Relaxed point defects in AgAlSe2 (I-42d)

Each is one defect in a periodic cell, named by the atoms that it adds and removes. Nearby atoms may have rearranged, and its site needn't be the most stable one. Unless it was free, the lattice is the bulk crystal's, which may come from another functional.

Zn in place of one Al atom (Ag12Al11Se24Zn, charge +1), loosely relaxed in r2SCAN:
48
Lattice="-9.0043 3.0014 -5.4641 -3.0014 9.0043 5.4641 3.0014 9.0043 -5.4641" pbc="T T T"
Ag -5.987 8.849 -8.43
Se -4.458 10.531 -7.064
Se -7.636 13.406 -6.958
Se -7.486 7.372 -6.791
Zn -6.012 11.973 -6.089
Ag -2.97 8.893 -5.626
Al -0.045 11.964 -5.465
Ag -9.005 20.995 -5.458
Al -6.06 6.101 -5.342
Se -1.368 10.433 -4.212
Se -7.17 16.349 -4.206
Se -7.296 4.497 -4.091
Se 1.253 7.491 -4.132
Se -4.696 7.608 -4.056
Se -6.861 11.099 -3.809
Se -5.143 12.876 -3.841
Al -6.013 2.921 -2.83
Ag -8.984 6.001 -2.755
Al -0.017 9.041 -2.827
Ag -2.888 11.926 -2.675
Al -6.12 14.869 -2.668
Al -0.026 14.976 -2.709
Ag -3.05 18.038 -2.67
Al -5.823 9.161 -2.63
Ag -3.085 6.05 -2.519
Ag -9.059 11.988 -2.514
Se -7.485 7.831 -1.533
Se -4.492 16.142 -1.486
Se -4.581 4.183 -1.362
Se -1.539 13.715 -1.359
Se -1.499 1.728 -1.34
Se -1.498 7.844 -1.347
Se -10.521 10.206 -1.316
Se -4.402 10.35 -1.161
Se -7.596 13.77 -1.194
Ag -5.479 6.463 -0.568
Ag -0.461 5.736 -0.391
Al -8.947 8.968 -0.006
Ag -0.09 12.011 0.033
Al -3.037 14.978 0.014
Ag -5.956 12.111 0.086
Al -2.913 9.047 0.151
Se -7.663 10.486 1.299
Se -1.798 4.445 1.4
Se -4.251 7.553 1.447
Se -1.66 10.537 1.514
Se -4.296 13.573 1.489
Al -2.997 12.045 2.806

Zn in place of one Al atom (Ag24Al23Se48Zn, charge -1), relaxed in r2SCAN:
96
Lattice="-6.0028 6.0028 -10.9283 -9.0043 -9.0043 -5.4641 -9.0043 9.0043 5.4641" pbc="T T T"
Se -13.27 -1.515 -15.025
Ag -15.022 -0.014 -13.672
Se -13.505 -4.305 -12.34
Se -19.514 1.719 -12.304
Se -13.508 1.713 -12.298
Ag -12.025 -0.021 -10.88
Al -15.014 2.974 -10.927
Al -9.005 3.009 -10.918
Ag -12.019 5.976 -10.93
Ag -6.014 6.002 -10.909
Se -10.291 -4.516 -9.563
Se -16.28 1.486 -9.552
Se -10.276 1.496 -9.564
Se -19.714 4.495 -9.596
Se -13.745 4.483 -9.558
Se -7.751 4.511 -9.557
Se -10.308 7.494 -9.591
Se -13.706 -1.492 -9.524
Se -16.289 7.497 -9.547
Ag -12.008 -2.996 -8.196
Al -14.959 -0.011 -8.201
Al -9.005 0.002 -8.186
Ag -18.01 2.987 -8.207
Ag -11.996 3 -8.184
Ag -6.005 2.999 -8.208
Al -21.021 5.949 -8.192
Al -15.01 5.989 -8.191
Al -9 6.052 -8.183
Ag -18.026 8.992 -8.177
Ag -12.01 8.997 -8.203
Se -7.524 7.311 -6.862
Se -10.508 -7.279 -6.825
Se -16.497 -1.262 -6.827
Se -10.498 -1.27 -6.812
Se -13.508 1.299 -6.797
Se -7.509 1.282 -6.83
Se -16.517 4.722 -6.825
Se -10.503 4.732 -6.835
Se -19.525 7.264 -6.834
Se -13.51 7.268 -6.828
Se -16.519 10.734 -6.834
Ag -8.998 -3.006 -5.455
Al -12.01 0.003 -5.458
Al -6.008 0.014 -5.46
Ag -3.042 3.021 -5.51
Al -18.031 5.997 -5.466
Al -11.992 6 -5.464
Zn -6.007 6.005 -5.466
Ag -15.026 8.997 -5.472
Ag -8.998 8.983 -5.49
Al -12.003 11.997 -5.47
Ag -15.016 3.01 -5.441
Ag -8.999 3.017 -5.421
Se -10.747 -4.5 -4.118
Se -13.289 -1.506 -4.099
Se -7.275 -1.502 -4.096
Se -16.746 1.496 -4.09
Se -10.735 1.494 -4.087
Se -4.741 1.503 -4.088
Se -13.278 4.509 -4.089
Se -7.312 4.486 -4.065
Se -16.749 7.497 -4.099
Se -10.727 7.494 -4.085
Se -13.28 10.486 -4.117
Al -12.011 -3.009 -2.739
Al -6.013 -3.01 -2.727
Ag -15.017 -0.008 -2.734
Ag -9.006 -0.006 -2.724
Ag -3.014 0.006 -2.733
Al -18.018 3.003 -2.729
Al -12.007 3 -2.729
Al -6.057 3.01 -2.74
Ag -15.017 6.004 -2.731
Ag -8.989 5.99 -2.714
Al -12.005 8.998 -2.736
Se -10.503 -1.744 -1.371
Se -4.504 -1.737 -1.372
Se -13.511 1.722 -1.373
Se -16.506 4.269 -1.363
Se -4.516 4.264 -1.379
Se -13.517 7.735 -1.365
Se -10.513 10.274 -1.36
Se -7.516 1.704 -1.339
Se -10.526 4.27 -1.343
Ag -11.993 0.002 -0.013
Al -15.012 2.984 0.006
Al -9.016 2.99 0.004
Al -3.028 3 -0.01
Ag -12.024 6.01 0.009
Ag -6.007 5.992 -0.017
Al -9.001 8.999 -0.01
Se -13.741 4.496 1.368
Se -7.74 4.498 1.365
Se -10.282 7.507 1.369
Al -9.009 6.002 2.731
Se -7.513 7.274 4.103
